Relaxed structures from a DFT study of randomly placed P atoms on Cu sites in Cu (Fm-3m); 5.8 per 100 lattice sites

They can include metastable forms, forms that only their symmetry keeps from distorting, and reference structures, such as a clean host or a free molecule. Many lattices were held, and may come from another functional. Learned potentials proposed many of the starting structures, and made any amorphous part.

A periodic cell (196 Cu and 12 P atoms), relaxed in PBEsol with the lattice free:
208
Lattice="3.5813 -8.9258 8.9221 3.5493 -7.1268 -10.68 12.5188 5.367 0.0175" pbc="T T T"
Cu 5.332 -7.128 -8.903
Cu 7.114 -5.358 -8.874
Cu 10.662 -5.32 -8.857
Cu 12.506 -3.553 -8.886
Cu 16.058 -3.556 -8.899
Cu 14.287 -1.767 -8.899
Cu 8.781 -3.434 -8.737
Cu 5.314 -8.92 -7.152
Cu 8.886 -8.895 -7.087
Cu 7.099 -7.166 -7.103
Cu 3.526 -7.144 -7.127
Cu 10.692 -7.112 -7.077
Cu 5.285 -5.387 -7.087
Cu 8.902 -5.366 -7.082
Cu 12.496 -5.326 -7.114
Cu 16.07 -5.341 -7.1
Cu 14.285 -3.553 -7.103
Cu 10.73 -3.547 -7.102
Cu 12.545 -1.753 -7.07
Cu 14.296 0.031 -7.134
P 7.011 -3.828 -6.985
Cu 8.889 -10.728 -5.351
Cu 10.754 -8.99 -5.368
Cu 7.183 -1.804 -5.407
Cu 5.325 -10.698 -5.324
Cu 7.087 -8.926 -5.334
Cu 5.282 -7.154 -5.306
P 8.907 -7.144 -5.321
Cu 12.521 -7.106 -5.349
Cu 16.071 -7.125 -5.316
Cu 7.137 -5.392 -5.281
Cu 3.528 -5.347 -5.319
Cu 10.716 -5.322 -5.327
Cu 14.291 -5.339 -5.329
Cu 5.345 -3.554 -5.311
Cu 12.508 -3.556 -5.312
Cu 16.057 -3.562 -5.311
Cu 8.934 -3.526 -5.344
Cu 14.297 -1.783 -5.302
Cu 10.758 -1.746 -5.273
Cu 12.543 0.041 -5.3
Cu 8.924 -12.491 -3.571
Cu 7.126 -10.704 -3.571
Cu 10.721 -10.699 -3.573
Cu 8.951 -8.913 -3.604
Cu 7.139 -7.153 -3.554
Cu 10.711 -7.138 -3.59
Cu 14.298 -7.113 -3.557
Cu 5.372 -1.771 -3.559
Cu 7.151 0.004 -3.566
P 14.305 0.033 -3.572
Cu 14.33 -10.695 -3.456
P 5.335 -8.91 -3.546
Cu 12.515 -8.899 -3.541
Cu 16.079 -8.899 -3.515
Cu 3.535 -7.136 -3.529
Cu 17.86 -7.15 -3.535
Cu 12.493 -5.358 -3.542
Cu 5.361 -5.329 -3.54
Cu 8.938 -5.339 -3.546
Cu 16.08 -5.338 -3.532
Cu 10.72 -3.554 -3.541
Cu 14.261 -3.595 -3.521
Cu 3.56 -3.549 -3.545
Cu 7.16 -3.546 -3.514
Cu 8.924 -1.771 -3.514
Cu 12.52 -1.76 -3.522
Cu 10.696 0.028 -3.515
Cu 12.526 1.808 -3.514
Cu 8.927 -14.259 -1.769
Cu 7.138 -12.49 -1.784
Cu 10.703 -12.474 -1.772
Cu 5.361 -10.685 -1.784
Cu 8.883 -10.687 -1.824
Cu 7.134 -8.9 -1.782
Cu 10.716 -8.869 -1.788
Cu 5.344 -7.142 -1.773
Cu 8.926 -7.128 -1.756
Cu 12.499 -7.122 -1.763
Cu 3.564 -5.354 -1.77
Cu 7.142 -5.381 -1.778
Cu 10.716 -5.355 -1.768
Cu 1.788 -3.558 -1.772
Cu 5.338 -3.561 -1.773
Cu 8.949 -3.57 -1.76
Cu 16.08 -3.556 -1.751
Cu 3.547 -1.762 -1.777
P 7.12 -1.763 -1.775
Cu 10.747 -1.77 -1.754
Cu 14.287 -1.774 -1.752
Cu 5.37 0.02 -1.769
Cu 8.911 0.013 -1.756
Cu 12.519 3.589 -1.759
Cu 14.236 -12.486 -1.687
Cu 12.468 -10.69 -1.714
P 16.057 -10.683 -1.734
Cu 14.29 -8.878 -1.73
Cu 17.87 -8.903 -1.743
Cu 16.091 -7.084 -1.746
Cu 14.288 -5.347 -1.746
Cu 12.503 -3.564 -1.747
Cu 12.515 0.023 -1.749
Cu 10.713 1.796 -1.746
P 10.553 -10.588 -0.213
Cu 7.139 -14.272 0.011
Cu 8.924 -12.496 0.012
Cu 7.122 -10.697 0.01
Cu 14.328 -10.707 0.047
Cu 5.359 -8.914 0.039
Cu 8.911 -8.9 0.021
Cu 12.531 -8.903 0.034
Cu 16.101 -8.894 0.023
Cu 3.564 -7.134 0.003
Cu 7.147 -7.138 0.029
Cu 10.7 -7.097 0.035
P 14.328 -7.092 0.029
Cu 17.906 -7.107 0.017
Cu 5.385 -5.357 0.003
Cu 8.921 -5.335 0.017
Cu 12.502 -5.342 0.023
Cu 16.108 -5.324 0.032
Cu 3.564 -3.573 -0.003
Cu 10.72 -3.565 0.024
Cu 14.304 -3.557 0.027
Cu 7.136 -3.547 -0.033
Cu 1.783 -1.756 -0.005
Cu 5.352 -1.772 -0.002
Cu 8.918 -1.778 0.01
Cu 12.516 -1.767 0.026
Cu 0.023 0.006 -0.007
Cu 3.574 0.03 -0.004
Cu 7.133 0.012 0.031
Cu 10.689 0.005 0.024
Cu 5.345 1.828 0.043
Cu 8.917 1.767 0.042
Cu 12.514 1.792 0.009
Cu 10.727 3.571 0.02
P 14.306 -0.004 0.072
Cu 7.126 -12.477 1.804
Cu 5.363 -10.694 1.811
Cu 8.979 -10.737 1.757
Cu 7.164 -8.929 1.807
Cu 10.757 -8.939 1.756
Cu 14.366 -8.842 1.82
Cu 5.355 -7.141 1.793
Cu 8.943 -7.12 1.814
Cu 12.52 -7.099 1.802
Cu 16.122 -7.101 1.815
Cu 3.563 -5.361 1.787
Cu 14.31 -5.352 1.802
Cu 7.149 -5.345 1.791
Cu 10.715 -5.332 1.818
Cu 1.774 -3.58 1.769
Cu 5.323 -3.561 1.762
Cu 8.918 -3.556 1.78
Cu 12.518 -3.565 1.799
Cu 16.088 -3.554 1.811
Cu 3.561 -1.781 1.766
Cu 7.138 -1.78 1.83
Cu 10.717 -1.785 1.795
Cu 14.303 -1.772 1.813
Cu 5.351 -0.003 1.775
Cu 8.914 -0.011 1.823
Cu 12.511 0.008 1.797
Cu 10.731 1.782 1.796
P 12.782 -10.537 1.911
Cu 8.979 -8.951 3.548
P 6.979 -3.579 3.453
Cu 5.367 -12.466 3.589
Cu 7.17 -10.697 3.578
Cu 5.371 -8.914 3.578
Cu 12.513 -8.888 3.597
Cu 7.169 -7.155 3.572
Cu 3.571 -7.143 3.572
Cu 10.726 -7.128 3.571
Cu 14.325 -7.114 3.64
Cu 5.347 -5.375 3.556
Cu 12.531 -5.35 3.585
Cu 8.93 -5.29 3.604
Cu 16.091 -5.336 3.605
Cu 3.532 -3.572 3.56
Cu 10.751 -3.563 3.585
Cu 14.31 -3.565 3.574
Cu 8.952 -1.827 3.598
Cu 12.522 -1.78 3.576
Cu 10.734 -0.005 3.566
Cu 14.299 0.007 3.611
Cu 8.95 -7.157 5.338
Cu 5.374 -7.134 5.344
Cu 3.563 -5.367 5.345
Cu 7.17 -5.325 5.328
Cu 5.362 -10.663 5.36
Cu 7.176 -8.916 5.355
Cu 12.503 -7.119 5.387
Cu 10.751 -5.351 5.372
Cu 14.308 -5.342 5.394
Cu 12.554 -3.572 5.358
Cu 16.085 -3.55 5.373
Cu 10.763 -1.782 5.369
Cu 14.299 -1.79 5.37
P 9.148 -3.567 5.517
Cu 5.373 -8.899 7.128
Cu 3.577 -7.152 7.131
Cu 7.172 -7.122 7.126
Cu 8.949 -5.349 7.143
Cu 10.719 -7.107 7.173
Cu 12.518 -5.354 7.186
Cu 14.307 -3.564 7.172

A periodic cell (196 Cu and 12 P atoms), relaxed in PBEsol with the lattice free:
208
Lattice="3.5677 -7.1319 -10.7011 -10.7135 3.5652 -7.137 7.1491 10.7107 -3.5711" pbc="T T T"
Cu -1.788 3.595 -19.668
Cu -3.543 1.849 -19.607
Cu 0.008 5.357 -19.625
P -3.648 3.621 -17.973
Cu -5.35 -1.774 -17.89
Cu -3.547 0.009 -17.816
Cu -1.784 1.878 -17.801
Cu 0.043 3.584 -17.844
Cu -1.783 5.305 -17.817
Cu 1.799 5.363 -17.839
Cu 0 7.119 -17.846
Cu -5.364 -3.557 -16.071
Cu -7.134 -1.787 -16.075
Cu -3.581 -1.79 -16.055
Cu -1.785 -0.003 -16.055
Cu -3.558 1.846 -16.058
Cu -3.549 5.296 -16.063
Cu 3.585 5.355 -16.053
Cu 1.79 7.138 -16.056
Cu -1.78 7.153 -16.071
P 0.034 8.916 -16.078
Cu -1.761 10.667 -16.072
Cu -5.355 0.004 -16.05
Cu 1.76 0.007 -16.048
Cu 0.011 1.805 -16.048
Cu 3.549 1.785 -16.05
Cu 5.36 3.525 -16.042
Cu 1.824 3.576 -16.044
Cu 0.011 5.332 -16.049
P -1.634 3.566 -15.87
Cu -3.601 -3.561 -14.267
P -0.013 -3.576 -14.281
Cu -5.37 -1.782 -14.265
Cu -1.788 -1.782 -14.283
Cu 1.784 -1.79 -14.254
Cu -7.138 0.012 -14.272
Cu -3.573 0.008 -14.283
Cu -0.005 0.017 -14.259
Cu 3.546 -0.004 -14.293
Cu -5.345 1.797 -14.274
Cu 7.112 3.52 -14.284
Cu -5.353 5.345 -14.267
Cu -1.783 5.374 -14.26
Cu 1.794 5.37 -14.264
Cu 5.356 5.375 -14.271
Cu -3.568 7.129 -14.284
Cu 0.01 7.135 -14.276
Cu 3.573 7.149 -14.277
Cu -1.761 8.909 -14.281
Cu 1.783 8.928 -14.277
Cu -1.789 1.782 -14.249
Cu 1.76 1.785 -14.243
P 5.159 1.806 -14.164
Cu -3.556 3.581 -14.239
Cu 0.036 3.581 -14.206
Cu 3.558 3.588 -14.249
Cu -0.053 -5.34 -12.488
Cu -1.803 -3.555 -12.491
Cu 1.76 -3.585 -12.502
Cu -3.553 -1.773 -12.49
Cu -0.02 -1.797 -12.486
Cu 3.58 -1.761 -12.49
Cu -5.363 0.009 -12.487
Cu -1.79 -0.006 -12.487
Cu 1.758 -0.011 -12.47
Cu 5.339 0.047 -12.511
Cu -7.148 1.822 -12.505
Cu -3.571 1.775 -12.471
Cu -0.008 1.788 -12.457
Cu 7.131 1.807 -12.471
Cu 8.926 3.549 -12.484
Cu -5.327 3.57 -12.472
Cu 1.786 3.586 -12.457
Cu 5.348 3.578 -12.475
Cu 7.15 5.336 -12.496
Cu -3.565 5.366 -12.471
Cu 0 5.373 -12.469
Cu 3.57 5.369 -12.484
Cu -5.354 7.132 -12.491
Cu -1.778 7.137 -12.483
Cu 1.792 7.15 -12.483
Cu 5.356 7.141 -12.481
Cu -3.532 8.92 -12.503
Cu 0.002 8.894 -12.469
Cu 3.567 8.931 -12.486
Cu -1.756 10.696 -12.5
Cu 3.525 1.779 -12.425
Cu -1.789 3.582 -12.441
Cu 3.586 -3.628 -10.789
Cu 1.752 -5.384 -10.706
Cu -0.01 -3.571 -10.673
Cu -1.797 -1.791 -10.693
Cu 1.779 -1.824 -10.725
Cu 5.349 -1.778 -10.688
Cu -7.139 -0.01 -10.718
Cu -3.579 -0.001 -10.691
Cu -0.036 -0.018 -10.701
P 3.506 0.004 -10.698
Cu -8.918 1.76 -10.718
Cu -5.366 1.784 -10.702
Cu -1.788 1.78 -10.691
Cu 1.758 1.8 -10.686
Cu 5.352 1.814 -10.658
Cu -7.152 3.583 -10.685
Cu -3.571 3.576 -10.686
Cu -0.002 3.585 -10.685
Cu 3.568 3.606 -10.687
Cu 7.151 3.585 -10.689
Cu -5.352 5.368 -10.7
Cu -1.79 5.373 -10.686
Cu 1.778 5.372 -10.692
Cu 5.365 5.354 -10.717
Cu 8.944 5.356 -10.722
Cu -0.004 7.138 -10.685
Cu 3.572 7.138 -10.712
Cu 7.164 7.127 -10.72
Cu -3.573 7.162 -10.704
Cu -1.779 8.927 -10.693
Cu 1.78 8.93 -10.709
Cu -5.36 8.95 -10.73
Cu -3.547 10.702 -10.716
Cu 0.002 10.712 -10.706
Cu -1.775 12.485 -10.701
Cu 1.787 -0.017 -8.962
Cu 3.577 8.916 -8.972
Cu 1.804 -3.581 -8.94
Cu 0.004 -1.788 -8.916
Cu 3.568 -1.805 -8.934
Cu -5.371 0.001 -8.922
Cu -1.784 -0.008 -8.905
Cu 5.328 0.002 -8.909
P -7.145 1.788 -8.931
Cu -3.551 1.784 -8.921
Cu 0 1.781 -8.917
Cu 3.562 1.787 -8.918
Cu -8.919 3.537 -8.905
Cu -5.359 3.573 -8.928
Cu -1.781 3.577 -8.922
Cu 1.784 3.583 -8.905
Cu 5.362 3.569 -8.906
Cu -7.109 5.401 -8.917
Cu -3.578 5.369 -8.919
Cu -0.003 5.365 -8.903
Cu 3.584 5.364 -8.937
Cu 7.125 5.353 -8.921
Cu -1.794 7.149 -8.913
Cu 1.79 7.141 -8.926
Cu 5.371 7.131 -8.945
Cu -5.322 7.188 -8.908
Cu -3.573 8.943 -8.91
Cu 0.004 8.925 -8.922
Cu -1.765 10.709 -8.918
Cu 1.785 10.715 -8.942
Cu 0.007 12.502 -8.904
Cu 1.794 -1.796 -7.155
Cu -5.367 1.793 -7.151
Cu 1.79 1.781 -7.16
Cu -3.565 3.565 -7.16
Cu 3.579 7.141 -7.159
Cu 7.169 7.119 -7.156
Cu 1.796 8.915 -7.16
Cu 5.404 8.9 -7.206
Cu 3.558 10.686 -7.176
Cu -1.772 -1.789 -7.141
Cu -3.582 0.009 -7.148
Cu 0.02 -0.003 -7.144
Cu 3.566 0.006 -7.121
Cu -1.77 1.788 -7.134
Cu -7.142 3.577 -7.139
Cu -0.005 3.581 -7.136
Cu 3.573 3.555 -7.136
Cu -5.34 5.35 -7.131
Cu -1.803 5.36 -7.138
Cu 1.797 5.379 -7.131
Cu 5.354 5.351 -7.129
Cu 0.002 7.145 -7.134
Cu -3.584 7.159 -7.123
Cu -1.776 8.923 -7.136
Cu 0.024 10.699 -7.132
Cu 1.782 12.478 -7.135
P 3.747 8.95 -5.516
Cu 0.03 -1.8 -5.379
Cu -1.799 0.003 -5.377
Cu -3.583 1.787 -5.367
Cu 0.034 1.791 -5.364
Cu -5.361 3.562 -5.355
Cu 1.784 3.58 -5.374
P 3.545 5.315 -5.359
Cu 5.382 7.124 -5.373
Cu 1.772 7.176 -5.365
Cu 7.161 8.891 -5.372
Cu 5.328 10.685 -5.387
P 1.775 -0.001 -5.34
Cu 3.548 1.75 -5.33
Cu -1.774 3.563 -5.347
Cu -3.56 5.342 -5.344
Cu -0.034 5.354 -5.349
Cu 0.024 -0.013 -3.596
Cu -1.795 1.78 -3.597
Cu 3.589 3.584 -3.577
Cu 1.812 5.372 -3.605
Cu 3.549 7.238 -3.638
Cu 5.385 8.925 -3.589
Cu 1.78 1.815 -3.484
Cu 0.043 3.562 -3.519
P -0.161 1.635 -1.809
P 1.946 3.743 -1.772
Cu 0.004 -0.007 -0.016

A periodic cell (196 Cu and 12 P atoms), relaxed in PBEsol with the lattice free:
208
Lattice="0.007 7.1273 10.7481 0.0077 -10.691 7.1654 14.2549 -0.0028 0.0114" pbc="T T T"
Cu 7.138 0.003 0.017
Cu 0.022 -1.787 1.786
Cu 3.579 -1.778 1.783
Cu 7.107 -1.788 1.796
P 10.663 -1.783 1.793
Cu 1.791 -0.007 1.796
Cu 5.348 0.029 1.785
Cu 8.913 0.004 1.793
Cu 12.47 -0.022 1.805
Cu 3.578 -3.565 3.545
Cu 1.794 -5.326 3.572
Cu 12.472 -5.325 3.593
Cu 7.127 -3.575 3.575
Cu 10.682 -3.565 3.576
Cu 0.005 -3.529 3.595
Cu 1.822 -1.786 3.573
Cu 5.348 -1.774 3.57
Cu 8.899 -1.794 3.567
Cu 12.447 -1.789 3.595
Cu 14.251 -0.063 3.623
Cu 3.573 0.019 3.565
Cu 7.126 0.022 3.555
Cu 10.696 -0.008 3.58
Cu 1.781 1.778 3.585
Cu 5.353 1.806 3.563
Cu 8.92 1.787 3.586
Cu 12.484 1.758 3.61
Cu 5.298 -7.118 5.342
Cu 0.01 -5.346 5.341
Cu 7.124 -1.793 5.348
Cu 8.89 0.001 5.331
Cu 1.802 -7.118 5.351
Cu 8.913 -7.132 5.358
Cu 12.476 -7.125 5.37
Cu 7.117 -5.352 5.367
Cu 3.567 -5.337 5.352
Cu 10.69 -5.339 5.39
Cu 1.814 -3.552 5.367
Cu 5.352 -3.575 5.356
Cu 8.898 -3.584 5.38
Cu 12.446 -3.543 5.376
P 0.032 -1.797 5.407
Cu 3.608 -1.771 5.363
Cu 10.639 -1.79 5.396
Cu 1.803 -0.004 5.353
Cu 5.352 0.011 5.354
Cu 12.455 -0.03 5.393
Cu 3.574 1.781 5.372
Cu 7.127 1.794 5.37
Cu 10.693 1.76 5.385
Cu 14.256 1.776 5.444
Cu 1.79 3.557 5.415
Cu 8.92 3.567 5.426
Cu 12.473 3.561 5.421
P 7.028 -7.133 7.002
Cu 14.232 -7.121 7.145
Cu 1.785 -5.348 7.141
Cu 14.237 -3.492 7.12
Cu 7.09 -0.006 7.126
Cu 10.695 -10.676 7.187
Cu 1.76 -8.905 7.172
Cu 5.34 -8.912 7.167
Cu 12.498 -8.909 7.186
Cu 8.921 -8.836 7.206
P 3.466 -7.165 7.186
Cu 10.762 -7.118 7.186
Cu 8.906 -5.421 7.187
Cu 5.343 -5.324 7.156
Cu 12.473 -5.317 7.162
Cu 7.165 -3.563 7.17
Cu 10.658 -3.569 7.189
P 3.579 -3.512 7.153
Cu 1.818 -1.765 7.172
Cu 5.358 -1.793 7.162
Cu 8.893 -1.779 7.163
Cu 12.428 -1.765 7.202
Cu 3.585 0.03 7.162
Cu 10.658 0 7.166
Cu 14.251 -0.028 7.155
Cu 1.789 1.779 7.184
Cu 5.354 1.795 7.166
Cu 8.903 1.779 7.17
Cu 12.466 1.753 7.205
Cu 10.698 3.542 7.193
Cu 3.572 3.562 7.174
Cu 7.135 3.574 7.178
Cu 14.25 3.564 7.25
P 14.26 -5.168 8.784
P 8.755 -0.014 8.822
Cu 7.149 -8.841 8.936
Cu 5.343 -7.12 8.936
Cu 7.145 -5.405 8.938
Cu 1.816 -3.595 8.943
P 1.828 -0.014 8.949
Cu 10.667 5.365 8.942
Cu 14.261 -8.976 8.98
Cu 3.548 -8.873 8.953
Cu 10.737 -8.863 8.977
Cu 1.676 -7.1 8.989
Cu 12.608 -7.101 9.007
Cu 3.577 -5.39 8.956
Cu 10.701 -5.365 8.977
Cu 5.359 -3.595 8.959
Cu 8.914 -3.582 8.973
Cu 12.457 -3.533 8.963
Cu 3.58 -1.8 8.96
Cu 7.12 -1.798 8.969
Cu 0.034 -1.734 8.979
Cu 10.657 -1.743 8.991
Cu 5.343 -0.002 8.958
Cu 12.455 -0.01 8.996
Cu 0.023 1.716 8.96
Cu 10.663 1.737 8.992
Cu 3.568 1.797 8.964
Cu 7.136 1.785 8.962
Cu 12.45 3.525 8.989
Cu 1.791 3.589 8.97
Cu 5.362 3.561 8.965
Cu 8.923 3.577 8.968
Cu 3.605 5.347 8.952
Cu 7.138 5.353 8.963
P 14.245 5.358 8.985
P 9.043 -7.115 9.108
Cu 5.371 -5.355 10.744
Cu 7.143 -3.574 10.741
Cu 0.024 -3.548 10.725
Cu 5.338 -1.808 10.747
Cu 8.933 -1.745 10.745
Cu 3.563 -0.006 10.744
Cu 7.126 -0.01 10.746
Cu 8.939 1.722 10.745
Cu 5.353 1.777 10.746
Cu 3.576 3.57 10.746
Cu 7.153 3.551 10.747
Cu 14.253 3.555 10.733
Cu 1.798 5.343 10.749
Cu 12.472 5.344 10.743
Cu 3.57 7.11 10.749
Cu 3.579 -7.115 10.772
Cu 7.149 -7.125 10.772
Cu 10.731 -7.111 10.808
Cu 1.754 -5.371 10.75
Cu 8.911 -5.346 10.781
Cu 12.542 -5.343 10.751
Cu 3.566 -3.602 10.77
Cu 10.713 -3.594 10.764
Cu 1.813 -1.799 10.762
Cu 12.495 -1.798 10.773
Cu 0.046 -0.002 10.783
Cu 1.794 1.791 10.753
Cu 12.489 1.78 10.769
Cu 10.691 3.58 10.76
Cu 5.369 5.346 10.751
Cu 8.907 5.351 10.759
Cu 14.26 7.12 10.75
P 0.014 -7.262 10.906
P 10.856 -0.013 10.917
Cu 5.363 -7.115 12.546
Cu 0.016 -5.37 12.542
Cu 1.779 -3.583 12.546
Cu 8.93 -3.555 12.536
Cu 3.573 -1.797 12.538
Cu 7.14 -1.799 12.525
Cu 5.358 -0.013 12.516
Cu 0.012 1.814 12.549
Cu 3.577 1.774 12.518
Cu 7.149 1.773 12.526
Cu 8.92 3.542 12.53
Cu 1.793 3.569 12.527
Cu 5.362 3.558 12.529
Cu 12.477 3.579 12.547
Cu 3.569 -5.348 12.553
Cu 7.142 -5.334 12.552
Cu 10.723 -5.339 12.571
Cu 5.357 -3.574 12.551
Cu 12.508 -3.585 12.563
Cu 0.024 -1.808 12.551
Cu 10.708 -1.796 12.558
Cu 1.793 0 12.569
Cu 8.929 -0.017 12.566
Cu 12.526 -0.007 12.599
Cu 10.702 1.753 12.555
Cu 1.798 -5.346 14.344
Cu 5.366 -5.341 14.333
Cu 8.92 -5.324 14.34
Cu 3.571 -3.566 14.338
Cu 7.143 -3.554 14.343
Cu 10.709 -3.552 14.344
Cu 1.797 -1.799 14.336
Cu 5.352 -1.789 14.323
Cu 8.916 -1.792 14.336
Cu 0.021 0.001 14.329
Cu 3.576 -0.007 14.294
Cu 7.131 -0.011 14.293
Cu 5.355 1.778 14.308
Cu 8.918 1.777 14.335
Cu 12.49 -5.359 14.367
Cu 0.013 -3.588 14.352
Cu 12.495 -1.801 14.352
Cu 10.705 -0.015 14.373
Cu 1.796 -3.573 16.134
Cu 5.365 -3.558 16.125
Cu 12.483 -3.559 16.143
Cu 0.022 -1.758 16.11
Cu 3.565 -1.786 16.125
Cu 7.128 -1.768 16.121
Cu 8.912 -3.533 16.153
Cu 10.705 -1.786 16.153
